Relaxed surfaces of CaCo2O4 (I41/a)

Miller indices refer to the conventional cell with roughly a = 5.8 Å, c = 9.6 Å. A slab's termination, or an adsorbate's site, needn't be the most stable one. Unless it was free, the lattice is the bulk crystal's, which may come from another functional.

A (001) slab with H added as an adsorbate (8 Ca, 16 Co, 1 H and 32 O atoms, net moment 1 μB), relaxed in r2SCAN+U with the first 16 atoms held:
57
Lattice="5.6958 0 0 0 11.3915 0 0 0 24.5585" pbc="T T F"
Co 4.341 0.007 6.869
Co 4.377 5.708 6.872
O 5.213 1.566 6.977
O 3.512 4.145 6.981
O 5.237 7.272 6.978
O 3.476 9.836 6.981
Ca 1.512 2.858 7.459
Ca 1.508 8.551 7.486
O 2.909 0.973 7.689
O 0.117 4.742 7.692
O 2.954 6.676 7.72
O 0.065 10.427 7.725
Co 4.356 1.58 8.648
Co 4.366 4.129 8.65
Co 4.416 7.267 8.661
Co 4.298 9.833 8.659
O 0.27 2.107 9.351
O 2.752 3.606 9.353
O 0.332 7.731 9.383
O 2.688 9.373 9.385
Ca 1.477 0.025 9.781
Ca 1.538 5.681 9.777
O 3.539 1.251 10.29
O 5.183 4.447 10.301
O 3.568 7.006 10.298
O 5.145 10.088 10.309
Co 2.933 2.82 11.026
Co 0.087 2.869 11.033
Co 0.098 8.533 11.037
Co 2.938 8.566 11.036
O 0.704 1.286 11.741
O 2.318 4.397 11.757
O 0.703 6.961 11.767
O 2.316 10.125 11.782
Ca 4.383 0.016 12.316
Ca 4.344 5.673 12.276
O 3.15 2.041 12.681
O 5.568 3.642 12.701
O 3.133 7.737 12.684
O 5.608 9.327 12.724
Co 1.541 1.536 13.411
Co 1.487 4.129 13.417
Co 1.506 7.29 13.398
Co 1.506 9.884 13.423
O 0.075 0.879 14.316
O 2.918 4.798 14.344
O 0.049 6.675 14.348
O 2.97 10.407 14.338
Ca 4.305 8.518 14.543
Ca 4.354 2.799 14.568
O 2.364 1.614 15.035
O 0.639 4.174 15.077
O 2.299 7.372 15.13
Co 1.47 5.747 15.202
Co 1.553 11.373 15.246
O 0.679 9.631 15.251
H 1.269 8.91 15.567

A (001) slab with H added as an adsorbate (8 Ca, 16 Co, 1 H and 32 O atoms, net moment 1 μB), relaxed in r2SCAN+U with the first 16 atoms held:
57
Lattice="5.6958 0 0 0 11.3915 0 0 0 24.5585" pbc="T T F"
Co 4.341 0.007 6.869
Co 4.377 5.708 6.872
O 5.213 1.566 6.977
O 3.512 4.145 6.981
O 5.237 7.272 6.978
O 3.476 9.836 6.981
Ca 1.512 2.858 7.459
Ca 1.508 8.551 7.486
O 2.909 0.973 7.689
O 0.117 4.742 7.692
O 2.954 6.676 7.72
O 0.065 10.427 7.725
Co 4.356 1.58 8.648
Co 4.366 4.129 8.65
Co 4.416 7.267 8.661
Co 4.298 9.833 8.659
O 0.271 2.114 9.346
O 2.753 3.603 9.35
O 0.335 7.723 9.38
O 2.687 9.367 9.377
Ca 1.484 0.03 9.779
Ca 1.544 5.679 9.769
O 3.546 1.266 10.299
O 5.178 4.465 10.296
O 3.572 7.014 10.315
O 5.139 10.078 10.307
Co 2.922 2.834 11.03
Co 0.09 2.891 11.024
Co 0.098 8.522 11.033
Co 2.934 8.58 11.036
O 0.696 1.305 11.742
O 2.268 4.398 11.735
O 0.738 6.962 11.757
O 2.336 10.153 11.761
Ca 4.378 0.032 12.279
Ca 4.33 5.702 12.308
O 3.139 2.055 12.69
O 5.56 3.635 12.703
O 3.099 7.813 12.738
O 5.612 9.335 12.687
Co 1.513 1.602 13.407
Co 1.444 4.216 13.427
Co 1.516 7.184 13.414
Co 1.54 9.793 13.394
O 2.908 4.933 14.217
O 0.085 0.903 14.327
O 0.03 6.713 14.286
O 2.98 10.44 14.35
Ca 4.336 2.905 14.555
Ca 4.41 8.588 14.55
O 2.362 1.551 15.066
O 0.616 4.051 15.069
O 0.734 9.728 15.129
Co 1.542 11.362 15.18
O 2.316 7.484 15.292
Co 1.409 5.708 15.453
H 1.738 8.236 15.55

A (001) slab with H added as an adsorbate (8 Ca, 16 Co, 1 H and 32 O atoms, net moment 1 μB), relaxed in r2SCAN+U with the first 16 atoms held:
57
Lattice="5.6958 0 0 0 11.3915 0 0 0 24.5585" pbc="T T F"
Co 4.341 0.007 6.869
Co 4.377 5.708 6.872
O 5.213 1.566 6.977
O 3.512 4.145 6.981
O 5.237 7.272 6.978
O 3.476 9.836 6.981
Ca 1.512 2.858 7.459
Ca 1.508 8.551 7.486
O 2.909 0.973 7.689
O 0.117 4.742 7.692
O 2.954 6.676 7.72
O 0.065 10.427 7.725
Co 4.356 1.58 8.648
Co 4.366 4.129 8.65
Co 4.416 7.267 8.661
Co 4.298 9.833 8.659
O 0.268 2.101 9.357
O 2.756 3.601 9.356
O 0.331 7.736 9.381
O 2.691 9.354 9.366
Ca 1.477 0.012 9.767
Ca 1.54 5.693 9.771
O 3.525 1.267 10.302
O 5.18 4.444 10.303
O 3.575 6.992 10.297
O 5.142 10.096 10.31
Co 2.888 2.825 11.036
Co 0.069 2.865 11.035
Co 0.141 8.552 11.037
Co 2.955 8.563 11.024
O 0.704 1.297 11.749
O 2.294 4.413 11.738
O 2.31 10.133 11.726
O 0.758 6.994 11.764
Ca 4.325 0.012 12.231
Ca 4.369 5.714 12.253
O 3.037 2.062 12.734
O 5.545 3.622 12.707
O 3.21 7.774 12.679
O 5.693 9.334 12.739
Co 1.467 4.139 13.396
Co 1.58 7.35 13.406
Co 1.566 9.97 13.417
Co 1.434 1.542 13.467
O 5.456 1.024 14.175
O 3.174 10.399 14.189
O 2.923 4.809 14.303
O 0.116 6.71 14.344
Ca 4.245 2.944 14.575
Ca 4.457 8.548 14.573
H 5.592 0.206 14.705
O 2.242 1.681 15.128
O 0.633 4.205 15.056
O 2.408 7.329 15.093
O 0.731 10.076 15.084
Co 1.517 5.766 15.174
Co 2.145 11.28 15.528

A (001) slab with H added as an adsorbate (8 Ca, 16 Co, 1 H and 32 O atoms, net moment 1 μB), relaxed in r2SCAN+U with the first 16 atoms held:
57
Lattice="5.6958 0 0 0 11.3915 0 0 0 24.5585" pbc="T T F"
Co 4.341 0.007 6.869
Co 4.377 5.708 6.872
O 5.213 1.566 6.977
O 3.512 4.145 6.981
O 5.237 7.272 6.978
O 3.476 9.836 6.981
Ca 1.512 2.858 7.459
Ca 1.508 8.551 7.486
O 2.909 0.973 7.689
O 0.117 4.742 7.692
O 2.954 6.676 7.72
O 0.065 10.427 7.725
Co 4.356 1.58 8.648
Co 4.366 4.129 8.65
Co 4.416 7.267 8.661
Co 4.298 9.833 8.659
O 2.684 9.358 9.341
O 0.268 2.113 9.353
O 2.756 3.599 9.359
O 0.326 7.728 9.386
Ca 1.526 5.7 9.769
Ca 1.485 11.385 9.766
O 3.546 1.274 10.307
O 5.169 4.457 10.296
O 3.554 7.021 10.31
O 5.155 10.08 10.315
Co 2.872 2.809 11.032
Co 0.053 2.881 11.029
Co 2.912 8.615 11.013
Co 0.074 8.501 11.062
O 0.694 1.304 11.738
O 2.239 4.382 11.731
O 2.363 10.215 11.686
O 0.665 6.93 11.776
Ca 4.293 5.722 12.24
Ca 4.354 11.353 12.22
O 3.014 2.028 12.73
O 5.489 3.635 12.697
O 3.071 7.837 12.697
O 5.64 9.238 12.769
Co 1.421 1.498 13.436
Co 1.417 4.122 13.393
Co 1.461 7.342 13.413
Co 1.602 9.936 13.423
O 5.455 1.003 14.138
O 2.875 4.794 14.292
O 0.032 6.641 14.364
O 3.308 10.404 14.364
Ca 4.226 2.943 14.555
Ca 4.379 8.465 14.59
H 5.566 0.242 14.755
O 2.243 1.579 15.12
O 0.609 4.144 15.065
O 2.307 7.327 15.103
Co 1.459 5.736 15.173
O 0.72 10.196 15.325
Co 2.152 11.209 15.481

A (001) slab with H added as an adsorbate (8 Ca, 16 Co, 1 H and 32 O atoms, net moment 1 μB), relaxed in r2SCAN+U with the first 16 atoms held:
57
Lattice="5.6958 0 0 0 11.3915 0 0 0 24.5585" pbc="T T F"
Co 4.341 0.007 6.869
Co 4.377 5.708 6.872
O 5.213 1.566 6.977
O 3.512 4.145 6.981
O 5.237 7.272 6.978
O 3.476 9.836 6.981
Ca 1.512 2.858 7.459
Ca 1.508 8.551 7.486
O 2.909 0.973 7.689
O 0.117 4.742 7.692
O 2.954 6.676 7.72
O 0.065 10.427 7.725
Co 4.356 1.58 8.648
Co 4.366 4.129 8.65
Co 4.416 7.267 8.661
Co 4.298 9.833 8.659
O 0.27 2.117 9.347
O 2.688 9.348 9.347
O 2.753 3.607 9.366
O 0.324 7.726 9.391
Ca 1.501 0.003 9.753
Ca 1.515 5.687 9.795
O 3.55 1.271 10.297
O 5.164 4.456 10.299
O 3.549 7.002 10.313
O 5.172 10.085 10.305
Co 2.894 2.811 11.04
Co 0.056 2.883 11.025
Co 2.905 8.589 11.017
Co 0.018 8.487 11.056
O 0.681 1.29 11.728
O 2.449 10.219 11.692
O 2.231 4.362 11.767
O 0.588 6.919 11.785
Ca 4.409 0.007 12.19
Ca 4.248 5.713 12.313
O 3.072 1.996 12.708
O 5.467 3.618 12.7
O 2.994 7.778 12.702
O 5.555 9.231 12.773
Co 1.504 9.977 13.302
Co 1.46 1.49 13.406
Co 1.377 4.119 13.423
Co 1.347 7.374 13.424
O 5.663 0.851 14.286
O 2.809 4.766 14.364
O 5.601 6.698 14.381
Ca 4.246 2.818 14.568
Ca 4.168 8.557 14.645
O 2.689 10.304 14.722
O 2.232 1.51 15.073
O 0.514 4.16 15.068
O 2.156 7.366 15.14
Co 1.343 5.754 15.175
Co 1.32 11.358 15.345
O 0.299 9.851 15.76
H 0.956 9.153 15.935

A (001) slab with H added as an adsorbate (8 Ca, 16 Co, 1 H and 32 O atoms, net moment 1 μB), relaxed in r2SCAN+U with the first 16 atoms held:
57
Lattice="5.6958 0 0 0 11.3915 0 0 0 24.5585" pbc="T T F"
Co 4.341 0.007 6.869
Co 4.377 5.708 6.872
O 5.213 1.566 6.977
O 3.512 4.145 6.981
O 5.237 7.272 6.978
O 3.476 9.836 6.981
Ca 1.512 2.858 7.459
Ca 1.508 8.551 7.486
O 2.909 0.973 7.689
O 0.117 4.742 7.692
O 2.954 6.676 7.72
O 0.065 10.427 7.725
Co 4.356 1.58 8.648
Co 4.366 4.129 8.65
Co 4.416 7.267 8.661
Co 4.298 9.833 8.659
O 0.266 2.121 9.342
O 2.757 3.599 9.356
O 0.333 7.734 9.381
O 2.691 9.367 9.384
Ca 1.48 0.014 9.755
Ca 1.547 5.696 9.779
O 3.53 1.25 10.295
O 5.18 4.46 10.295
O 3.579 7.005 10.305
O 5.154 10.09 10.304
Co 2.894 2.809 11.031
Co 0.07 2.885 11.019
Co 0.141 8.546 11.043
Co 2.943 8.566 11.043
O 0.708 1.298 11.7
O 2.3 4.391 11.751
O 0.753 6.977 11.768
O 2.275 10.11 11.772
Ca 4.388 0 12.227
Ca 4.369 5.699 12.262
O 3.052 2.036 12.724
O 5.527 3.647 12.68
O 3.182 7.783 12.707
O 5.655 9.342 12.728
Co 1.461 1.455 13.398
Co 1.462 4.075 13.398
Co 1.575 7.267 13.416
Co 1.545 9.872 13.477
O 5.549 1 14.174
O 3.225 10.381 14.179
O 2.929 4.702 14.333
O 0.12 6.599 14.32
Ca 4.28 2.854 14.56
Ca 4.471 8.453 14.59
H 3.144 11.209 14.701
O 2.291 1.366 15.073
O 0.647 4.07 15.087
O 2.405 7.203 15.079
O 0.703 9.717 15.128
Co 1.527 5.637 15.179
Co 0.95 0.119 15.5

A (001) slab with H added as an adsorbate (8 Ca, 16 Co, 1 H and 32 O atoms, net moment 1 μB), relaxed in r2SCAN+U with the first 16 atoms held:
57
Lattice="5.6958 0 0 0 11.3915 0 0 0 24.5585" pbc="T T F"
Co 4.341 0.007 6.869
Co 4.377 5.708 6.872
O 5.213 1.566 6.977
O 3.512 4.145 6.981
O 5.237 7.272 6.978
O 3.476 9.836 6.981
Ca 1.512 2.858 7.459
Ca 1.508 8.551 7.486
O 2.909 0.973 7.689
O 0.117 4.742 7.692
O 2.954 6.676 7.72
O 0.065 10.427 7.725
Co 4.356 1.58 8.648
Co 4.366 4.129 8.65
Co 4.416 7.267 8.661
Co 4.298 9.833 8.659
O 2.754 3.598 9.348
O 0.272 2.106 9.351
O 0.332 7.731 9.379
O 2.685 9.374 9.377
Ca 1.481 0.031 9.768
Ca 1.541 5.68 9.778
O 3.543 1.246 10.292
O 5.175 4.444 10.302
O 3.573 7.014 10.305
O 5.143 10.083 10.314
Co 2.937 2.819 11.025
Co 0.105 2.877 11.033
Co 0.094 8.523 11.036
Co 2.929 8.576 11.031
O 0.759 1.313 11.736
O 2.331 4.404 11.746
O 0.7 6.955 11.763
O 2.292 10.14 11.756
Ca 4.393 0.007 12.307
Ca 4.345 5.676 12.278
O 3.163 2.071 12.702
O 5.588 3.656 12.692
O 3.12 7.765 12.687
O 5.623 9.298 12.734
Co 1.584 1.493 13.429
Co 1.516 4.109 13.41
Co 1.499 7.303 13.397
Co 1.515 9.918 13.41
O 0.12 0.773 14.22
O 2.946 4.81 14.329
O 3.002 10.389 14.285
O 0.058 6.667 14.351
Ca 4.322 8.517 14.549
Ca 4.388 2.805 14.554
O 2.414 1.653 15.07
O 0.669 4.159 15.069
O 2.304 7.372 15.131
Co 1.492 5.738 15.186
O 0.72 9.614 15.291
Co 1.62 -0.001 15.451
H 1.294 8.855 15.544

A (001) slab with H added as an adsorbate (8 Ca, 16 Co, 1 H and 32 O atoms, net moment 1 μB), relaxed in r2SCAN+U with the first 16 atoms held:
57
Lattice="5.6958 0 0 0 11.3915 0 0 0 24.5585" pbc="T T F"
Co 4.341 0.007 6.869
Co 4.377 5.708 6.872
O 5.213 1.566 6.977
O 3.512 4.145 6.981
O 5.237 7.272 6.978
O 3.476 9.836 6.981
Ca 1.512 2.858 7.459
Ca 1.508 8.551 7.486
O 2.909 0.973 7.689
O 0.117 4.742 7.692
O 2.954 6.676 7.72
O 0.065 10.427 7.725
Co 4.356 1.58 8.648
Co 4.366 4.129 8.65
Co 4.416 7.267 8.661
Co 4.298 9.833 8.659
O 0.269 2.117 9.34
O 2.758 3.596 9.356
O 0.332 7.734 9.382
O 2.692 9.364 9.379
Ca 1.483 0.012 9.763
Ca 1.547 5.696 9.772
O 3.535 1.253 10.3
O 5.183 4.457 10.293
O 3.576 7 10.303
O 5.149 10.082 10.311
Co 2.892 2.81 11.032
Co 0.068 2.877 11.018
Co 0.149 8.543 11.044
Co 2.953 8.571 11.041
O 0.698 1.286 11.702
O 2.289 4.387 11.744
O 0.768 6.978 11.761
O 2.307 10.126 11.77
Ca 4.386 11.385 12.235
Ca 4.372 5.697 12.252
O 3.037 2.046 12.73
O 5.523 3.641 12.68
O 3.193 7.789 12.707
O 5.682 9.337 12.733
Co 1.453 1.437 13.399
Co 1.461 4.059 13.395
Co 1.586 7.264 13.413
Co 1.582 9.864 13.477
O 5.538 1.017 14.173
O 3.264 10.376 14.188
O 2.929 4.696 14.327
O 0.13 6.591 14.313
Ca 4.272 2.856 14.56
Ca 4.489 8.451 14.582
H 3.128 11.19 14.723
O 2.281 1.33 15.065
O 0.648 4.059 15.088
O 2.417 7.194 15.074
O 0.766 9.727 15.134
Co 1.534 5.627 15.176
Co 0.861 0.131 15.518

A (001) slab (8 Ca, 16 Co and 32 O atoms), relaxed in r2SCAN+U with the first 16 atoms held:
56
Lattice="5.6958 0 0 0 11.3915 0 0 0 24.5585" pbc="T T F"
Co 4.341 0.007 6.869
Co 4.377 5.708 6.872
O 5.213 1.566 6.977
O 3.512 4.145 6.981
O 5.237 7.272 6.978
O 3.476 9.836 6.981
Ca 1.512 2.858 7.459
Ca 1.508 8.551 7.486
O 2.909 0.973 7.689
O 0.117 4.742 7.692
O 2.954 6.676 7.72
O 0.065 10.427 7.725
Co 4.356 1.58 8.648
Co 4.366 4.129 8.65
Co 4.416 7.267 8.661
Co 4.298 9.833 8.659
O 0.267 2.116 9.356
O 2.758 3.593 9.357
O 0.338 7.714 9.377
O 2.682 9.384 9.376
Ca 1.478 0.019 9.78
Ca 1.543 5.689 9.78
O 3.544 1.244 10.291
O 5.177 4.465 10.294
O 3.568 7.023 10.31
O 5.146 10.074 10.31
Co 2.941 2.809 11.03
Co 0.081 2.898 11.031
Co 0.093 8.503 11.035
Co 2.928 8.596 11.034
O 0.712 1.32 11.751
O 2.309 4.386 11.751
O 0.699 6.941 11.779
O 2.324 10.158 11.778
Ca 4.33 5.716 12.286
Ca 4.387 11.382 12.285
O 3.178 2.017 12.686
O 5.54 3.688 12.688
O 3.117 7.814 12.709
O 5.601 9.286 12.709
Co 1.559 1.564 13.399
Co 1.463 4.142 13.4
Co 1.512 7.28 13.422
Co 1.511 9.819 13.422
O 0.096 0.972 14.332
O 2.926 4.734 14.332
O 0.07 6.668 14.388
O 2.954 10.431 14.387
Ca 4.359 2.853 14.57
Ca 4.359 8.549 14.618
O 2.376 1.57 15.079
O 0.647 4.136 15.08
O 2.377 7.26 15.091
O 0.648 9.837 15.092
Co 1.519 0.005 15.193
Co 1.504 5.702 15.194
